Relaxed point defects in GeSi7 (P-43m)

Each is one defect in a periodic cell, named by the atoms that it adds and removes. Nearby atoms may have rearranged, and its site needn't be the most stable one. Unless it was free, the lattice is the bulk crystal's, which may come from another functional.

One interstitial Sn atom (Ge6Si42Sn, charge +2), relaxed in r2SCAN:
49
Lattice="-5.4685 -5.4685 5.4685 -5.4685 5.4685 5.4685 -5.4685 0 -10.937" pbc="T T T"
Si -8.159 0.018 -8.144
Si -9.495 -1.372 -6.833
Si -6.747 1.384 -6.848
Si -8.109 -2.71 -5.473
Ge -10.872 0.003 -5.474
Ge -5.398 -0.009 -5.477
Si -8.109 2.695 -5.465
Si -12.231 -1.366 -4.093
Si -6.782 -1.362 -4.101
Si -9.484 1.364 -4.097
Si -9.388 -3.963 -3.967
Si -12.264 3.954 -3.961
Si -13.577 0.001 -2.756
Si -2.719 0.018 -2.812
Si -10.873 -2.691 -2.707
Si -8.147 -0.009 -2.74
Si -10.822 2.641 -2.656
Si -14.848 -1.492 -1.483
Si -4.115 -1.452 -1.451
Si -9.496 -1.359 -1.368
Si -6.825 1.422 -1.427
Si -9.494 4.083 -1.375
Si -12.259 1.347 -1.345
Si -8.155 -2.734 -0.014
Sn -16.198 0.004 0.009
Ge -10.875 -0.017 0.018
Ge -5.512 0.007 -0.041
Ge -2.651 -0.007 -0.016
Si -8.161 2.728 0
Si -9.538 -4.052 1.352
Si -12.268 -1.375 1.376
Si -6.829 -1.374 1.365
Si -9.499 1.368 1.369
Si -4.122 1.433 1.416
Si -6.811 4.095 1.362
Si -10.898 -2.716 2.721
Si -5.354 -2.644 2.655
Si -8.159 0.004 2.733
Si -10.946 2.663 2.668
Si -13.597 -0.012 2.759
Si -5.482 2.779 2.759
Si -6.797 -3.949 3.95
Si -9.534 -1.356 4.066
Si -12.269 1.368 4.105
Si -6.788 1.351 4.08
Si -8.175 -2.655 5.466
Ge -10.892 0.002 5.471
Si -8.172 2.655 5.466
Si -9.516 1.339 6.86

One interstitial Sn atom (Ge6Si42Sn, charge +4), relaxed in r2SCAN:
49
Lattice="-5.4685 -5.4685 5.4685 -5.4685 5.4685 5.4685 -5.4685 0 -10.937" pbc="T T T"
Si -6.788 1.338 -6.908
Si -8.155 -2.681 -5.5
Si -8.151 2.673 -5.494
Ge -5.463 0.035 -5.436
Sn -9.642 4.468 -4.189
Si -6.826 -1.361 -4.065
Si -9.544 1.322 -4.093
Si -9.291 -3.86 -3.842
Si -2.754 0.003 -2.771
Si -10.951 -2.678 -2.711
Si -13.639 0.003 -2.746
Si -8.164 0.009 -2.711
Si -10.959 2.677 -2.699
Si -5.441 2.716 -2.697
Si -9.513 -1.363 -1.373
Si -4.074 -1.364 -1.395
Si -6.822 1.381 -1.375
Si -12.34 1.325 -1.316
Si -9.517 4.124 -1.305
Si -6.673 -3.943 -1.206
Si -8.192 -2.69 0.038
Ge -10.867 0.028 0.006
Ge -5.463 -0.023 -0.027
Si -8.162 2.702 0.009
Si -4.093 1.349 1.322
Si -9.549 -4.054 1.367
Si -1.543 -1.473 1.388
Si -12.222 -1.34 1.413
Si -6.841 -1.339 1.385
Si -9.526 1.396 1.4
Si -6.851 4.095 1.371
Si -5.433 -2.689 2.692
Si -8.193 0.002 2.738
Si -2.766 0.02 2.734
Si -5.509 2.636 2.656
Si -10.894 2.761 2.725
Si -13.426 0.116 2.965
Si -4.071 3.978 3.911
Si -6.958 -3.91 3.965
Si -4.09 -1.375 4.09
Si -9.554 -1.35 4.08
Si -6.85 1.355 4.082
Ge -5.946 5.188 4.978
Si -8.264 2.653 5.417
Si -8.239 -2.7 5.487
Ge -10.896 -0.019 5.517
Ge -5.476 -0.005 5.452
Si -6.84 -1.38 6.831
Si -9.554 1.366 6.877

One interstitial Sn atom (Ge6Si42Sn), relaxed in r2SCAN:
49
Lattice="-5.4685 -5.4685 5.4685 -5.4685 5.4685 5.4685 -5.4685 0 -10.937" pbc="T T T"
Si -8.193 0.045 -8.19
Si -9.509 -1.364 -6.837
Si -6.792 1.354 -6.843
Si -8.099 -2.654 -5.471
Ge -5.412 0.007 -5.477
Ge -10.9 -0.019 -5.447
Si -8.138 2.698 -5.429
Sn -9.995 4.866 -4.554
Si -12.291 -1.365 -4.059
Si -6.769 -1.343 -4.072
Si -9.523 1.362 -4.062
Si -9.314 -3.784 -3.852
Si -2.773 0.091 -2.8
Si -13.614 0.038 -2.708
Si -8.161 -0.004 -2.719
Si -10.897 2.689 -2.666
Si -10.933 -2.652 -2.645
Si -4.039 -1.362 -1.402
Si -6.815 1.378 -1.369
Si -9.496 4.1 -1.363
Si -6.722 -4.023 -1.262
Si -9.514 -1.335 -1.33
Si -12.272 1.34 -1.294
Si -8.157 -2.695 0.029
Ge -5.439 -0.019 -0.021
Si -8.174 2.714 0.015
Ge -10.889 -0.007 0.086
Si -9.572 -4.024 1.334
Si -4.07 1.35 1.343
Si -12.296 -1.358 1.444
Si -6.808 -1.36 1.401
Si -9.514 1.386 1.426
Si -6.858 4.089 1.388
Si -5.411 -2.702 2.735
Si -5.488 2.661 2.682
Si -10.913 -2.73 2.762
Si -8.172 -0.012 2.765
Si -10.884 2.748 2.755
Si -13.526 0.102 2.88
Si -6.905 -3.959 4.004
Si -9.535 -1.38 4.118
Si -6.824 1.347 4.109
Ge -6.39 4.707 4.531
Si -8.191 -2.712 5.505
Ge -10.896 -0.024 5.535
Si -8.234 2.671 5.451
Si -9.543 1.351 6.892
Si -6.967 3.962 6.968
Si -9.43 -1.51 9.409

One interstitial Sn atom (Ge6Si42Sn, charge -2), loosely relaxed in r2SCAN:
49
Lattice="-5.4685 -5.4685 5.4685 -5.4685 5.4685 5.4685 -5.4685 0 -10.937" pbc="T T T"
Si -6.825 1.396 -6.874
Si -9.564 -1.369 -6.8
Si -8.104 -2.651 -5.482
Ge -5.418 0.04 -5.504
Ge -10.943 0.008 -5.442
Si -8.149 2.712 -5.444
Sn -11.478 -4.603 -4.551
Si -6.775 -1.326 -4.098
Si -9.522 1.378 -4.094
Si -12.304 -1.345 -4.045
Si -9.233 -3.887 -3.889
Si -2.76 -0.035 -2.783
Si -13.645 0.032 -2.7
Si -8.155 0.02 -2.747
Si -10.883 2.718 -2.736
Si -10.858 -2.608 -2.639
Si -14.893 -1.487 -1.465
Si -6.801 -4.057 -1.355
Si -4.071 -1.423 -1.395
Si -12.273 1.398 -1.367
Si -6.81 1.401 -1.41
Si -9.516 4.088 -1.395
Si -9.485 -1.272 -1.309
Ge -5.459 -0.039 -0.052
Si -8.163 -2.704 0
Ge -10.903 0.047 0.048
Si -8.182 2.713 -0.032
Si -9.528 -4.063 1.338
Si -4.054 1.308 1.297
Si -12.266 -1.387 1.391
Si -6.817 -1.384 1.389
Si -9.512 1.411 1.398
Si -6.839 4.039 1.362
Si -5.403 2.634 2.643
Si -10.881 -2.725 2.729
Si -5.423 -2.725 2.74
Si -8.186 -0.011 2.735
Si -2.755 -0.023 2.74
Si -10.911 2.739 2.723
Si -13.562 -0.02 2.795
Si -6.934 -4.011 3.97
Si -9.565 -1.338 4.096
Si -6.823 1.355 4.062
Ge -6.2 4.506 4.45
Si -8.211 -2.684 5.481
Ge -10.952 -0.007 5.492
Si -8.248 2.63 5.457
Si -9.577 1.326 6.883
Si -6.944 3.942 6.905

One interstitial Sn atom (Ge6Si42Sn, charge -1, atomic moments summing to 0.3 μB), relaxed in r2SCAN:
49
Lattice="-5.4685 -5.4685 5.4685 -5.4685 5.4685 5.4685 -5.4685 0 -10.937" pbc="T T T"
Si -8.179 0.04 -8.201
Si -9.502 -1.348 -6.84
Si -6.786 1.343 -6.839
Si -8.099 -2.653 -5.476
Ge -5.404 -0.009 -5.483
Ge -10.898 -0.014 -5.442
Si -8.137 2.69 -5.442
Sn -10.018 4.903 -4.575
Si -12.299 -1.351 -4.052
Si -6.766 -1.353 -4.073
Si -9.518 1.368 -4.055
Si -12.403 3.978 -3.983
Si -9.317 -3.777 -3.855
Si -2.77 0.088 -2.807
Si -13.621 0.036 -2.689
Si -8.16 -0.007 -2.72
Si -10.912 2.674 -2.658
Si -10.94 -2.65 -2.644
Si -4.021 -1.37 -1.402
Si -6.811 1.375 -1.369
Si -9.494 4.073 -1.37
Si -6.73 -4.034 -1.268
Si -9.518 -1.341 -1.328
Si -12.266 1.329 -1.279
Si -8.156 -2.697 0.026
Ge -5.428 -0.025 -0.031
Si -8.17 2.706 0.014
Ge -10.89 -0.022 0.1
Si -9.573 -4.026 1.33
Si -4.065 1.346 1.341
Si -12.307 -1.38 1.448
Si -6.803 -1.354 1.395
Si -9.512 1.388 1.43
Si -6.855 4.081 1.398
Si -5.406 -2.69 2.731
Si -5.474 2.66 2.692
Si -10.914 -2.733 2.762
Si -8.17 -0.012 2.768
Si -10.884 2.744 2.761
Si -13.541 0.082 2.869
Si -6.913 -3.935 3.992
Si -3.982 3.976 3.97
Si -9.542 -1.372 4.122
Si -6.822 1.345 4.111
Ge -6.426 4.76 4.493
Si -8.195 -2.701 5.506
Ge -10.901 -0.023 5.545
Si -8.217 2.674 5.468
Si -9.539 1.347 6.899

One interstitial Sn atom (Ge6Si42Sn, charge +3, atomic moments summing to 0.5 μB), loosely relaxed in r2SCAN:
49
Lattice="-5.4685 -5.4685 5.4685 -5.4685 5.4685 5.4685 -5.4685 0 -10.937" pbc="T T T"
Si -6.755 1.29 -6.947
Si -8.179 -2.683 -5.483
Si -8.08 2.617 -5.549
Ge -5.455 0.006 -5.446
Si -9.546 -3.974 -4.09
Si -6.828 -1.379 -4.077
Si -9.54 1.283 -4.089
Sn -9.584 4.18 -4.14
Si -2.747 0.005 -2.769
Si -10.94 -2.682 -2.723
Si -5.421 -2.698 -2.743
Si -8.159 -0.014 -2.709
Si -5.428 2.704 -2.694
Si -11.013 2.625 -2.639
Si -9.528 -1.377 -1.379
Si -4.064 -1.352 -1.382
Si -6.824 1.374 -1.375
Si -6.74 -3.959 -1.284
Si -12.386 1.291 -1.291
Si -9.523 4.071 -1.286
Si -8.198 -2.693 0.029
Ge -10.876 0.011 0.009
Ge -5.454 0.004 -0.01
Si -8.151 2.699 0.025
Si -9.543 -4.069 1.367
Si -12.198 -1.395 1.396
Si -1.478 -1.392 1.374
Si -6.839 -1.336 1.374
Si -9.529 1.394 1.403
Si -4.091 1.391 1.358
Si -6.837 4.105 1.382
Si -5.449 -2.684 2.691
Si -8.195 0.004 2.735
Si -2.772 0.016 2.726
Si -5.497 2.7 2.712
Si -13.522 0.088 2.865
Si -6.979 -3.925 3.942
Si -4.093 -1.372 4.083
Si -9.558 -1.345 4.082
Si -6.858 1.376 4.076
Ge -5.637 -5.313 5.309
Ge -5.492 -0.005 5.439
Si -8.218 2.708 5.43
Si -8.236 -2.688 5.476
Ge -10.918 0.005 5.486
Si -6.846 -1.373 6.836
Si -9.555 1.396 6.85
Si -8.195 0.012 8.172
Si -9.552 -1.398 9.455
